Relaxed structures from a DFT study of these cases:
- Si in place of one Pt atom in the top plane of the Pt(111) surface
- Si in place of one Pt atom 2.3 Å below the Pt(111) surface
- Si in place of one Pt atom 4.6 Å below the Pt(111) surface

They can include metastable forms, forms that only their symmetry keeps from distorting, and reference structures, such as a clean host or a free molecule. Many lattices were held, and may come from another functional. Learned potentials proposed many of the starting structures, and made any amorphous part.

A slab (41 Pt and 1 Si atoms), relaxed in rev-vdW-DF2 with the first 14 atoms held:
42
Lattice="7.3901 0 0 -3.695 6.4 0 0 0 24.9" pbc="T T F"
Pt 4.223 0.61 5.5
Pt -0.528 1.524 5.5
Pt 2.111 2.438 5.5
Pt 4.751 3.352 5.5
Pt 0 4.267 5.5
Pt 2.639 5.181 5.5
Pt -2.112 6.095 5.5
Pt 5.807 0.305 7.781
Pt 1.056 1.219 7.781
Pt 3.695 2.133 7.781
Pt -1.056 3.048 7.781
Pt 1.584 3.962 7.781
Pt 4.223 4.876 7.781
Pt -0.528 5.79 7.781
Pt 2.643 0.905 10.046
Pt 0.531 2.747 10.046
Pt 3.686 6.398 10.047
Pt 5.276 1.827 10.061
Pt 3.169 3.656 10.06
Pt -1.584 4.568 10.061
Pt 1.055 5.483 10.063
Pt 4.223 0.603 12.343
Pt -0.527 1.518 12.316
Pt 2.11 2.434 12.314
Pt 4.751 3.348 12.336
Pt 0.002 4.263 12.343
Pt 2.638 5.178 12.341
Pt -2.11 6.092 12.317
Pt 5.806 0.29 14.642
Pt 1.058 1.214 14.59
Pt 3.688 2.144 14.606
Pt -1.062 3.028 14.608
Pt 1.579 3.963 14.64
Pt 4.244 4.872 14.607
Pt -0.513 5.788 14.648
Si 1.077 5.473 16.626
Pt 2.66 0.924 16.908
Pt 5.276 1.791 16.916
Pt 0.513 2.757 16.91
Pt 3.143 3.676 16.917
Pt -1.549 4.584 16.918
Pt 3.695 6.375 16.908

A slab (41 Pt and 1 Si atoms), relaxed in rev-vdW-DF2 with the first 14 atoms held:
42
Lattice="7.3901 0 0 -3.695 6.4 0 0 0 24.9" pbc="T T F"
Pt 4.223 0.61 5.5
Pt -0.528 1.524 5.5
Pt 2.111 2.438 5.5
Pt 4.751 3.352 5.5
Pt 0 4.267 5.5
Pt 2.639 5.181 5.5
Pt -2.112 6.095 5.5
Pt 5.807 0.305 7.781
Pt 1.056 1.219 7.781
Pt 3.695 2.133 7.781
Pt -1.056 3.048 7.781
Pt 1.584 3.962 7.781
Pt 4.223 4.876 7.781
Pt -0.528 5.79 7.781
Pt 5.277 1.822 10.04
Pt 0.524 2.737 10.048
Pt 1.053 5.483 10.043
Pt 2.637 0.906 10.054
Pt 3.164 3.657 10.063
Pt -1.588 4.569 10.073
Pt -3.69 6.392 10.073
Pt 4.235 0.605 12.315
Pt -0.535 1.544 12.319
Pt 2.107 2.418 12.308
Pt 4.727 3.372 12.341
Pt 0.021 4.265 12.313
Pt 2.67 5.184 12.352
Pt -2.131 6.051 12.384
Pt 5.915 0.321 14.581
Pt 1.102 1.205 14.585
Pt 3.704 2.155 14.556
Pt -1.125 3.134 14.577
Pt 1.643 4.007 14.553
Pt -0.473 5.789 14.591
Si -2.868 5.099 15.044
Pt 0.635 2.829 16.827
Pt 3.315 3.785 16.756
Pt 2.763 1.012 16.896
Pt 5.385 1.902 16.876
Pt 1.172 5.574 16.882
Pt 0.116 0.104 16.959
Pt -1.442 4.659 16.998

A slab (41 Pt and 1 Si atoms), relaxed in rev-vdW-DF2 with the first 14 atoms held:
42
Lattice="7.3901 0 0 -3.695 6.4 0 0 0 24.9" pbc="T T F"
Pt 4.223 0.61 5.5
Pt -0.528 1.524 5.5
Pt 2.111 2.438 5.5
Pt 4.751 3.352 5.5
Pt 0 4.267 5.5
Pt 2.639 5.181 5.5
Pt -2.112 6.095 5.5
Pt 5.807 0.305 7.781
Pt 1.056 1.219 7.781
Pt 3.695 2.133 7.781
Pt -1.056 3.048 7.781
Pt 1.584 3.962 7.781
Pt 4.223 4.876 7.781
Pt -0.528 5.79 7.781
Pt -0.009 0.015 10.04
Pt 2.634 0.897 10.04
Pt 0.547 2.746 10.039
Pt 5.265 1.861 10.082
Pt 3.204 3.655 10.081
Pt -1.603 4.542 10.083
Pt 1.058 5.486 10.062
Pt 4.221 0.649 12.296
Pt -0.557 1.528 12.288
Pt 2.132 2.465 12.288
Pt -0.028 4.247 12.294
Pt 2.676 5.166 12.295
Pt -2.097 6.067 12.289
Si 4.745 3.355 12.415
Pt 1.056 1.222 14.544
Pt 3.699 2.156 14.506
Pt -1.078 3.044 14.501
Pt 4.239 4.864 14.505
Pt 5.82 0.284 14.559
Pt 1.558 3.965 14.558
Pt -0.514 5.815 14.558
Pt 5.274 1.838 16.822
Pt 3.168 3.662 16.824
Pt -1.588 4.574 16.823
Pt -0.003 0.013 16.861
Pt 2.629 0.915 16.86
Pt 0.531 2.745 16.857
Pt 1.053 5.491 16.868
